Relaxed crystal structures

ZnH2C4O4 (C2/c), relaxed in r2SCAN:
{"group": "C2/c", "cell": {"a": 8.241, "b": 5.296, "c": 11.351, "beta": 104.6}, "sites": [["Zn", "4e", 0, 0.1531, 0.25], ["H", "8f", 0.0827, 0.3042, 0.031], ["C", "8f", 0.2007, 0.2109, 0.0348], ["C", "8f", 0.2486, 0.0019, 0.6216], ["O", "8f", 0.1193, 0.3775, 0.3791], ["O", "8f", 0.1569, 0.0577, 0.6922]]}
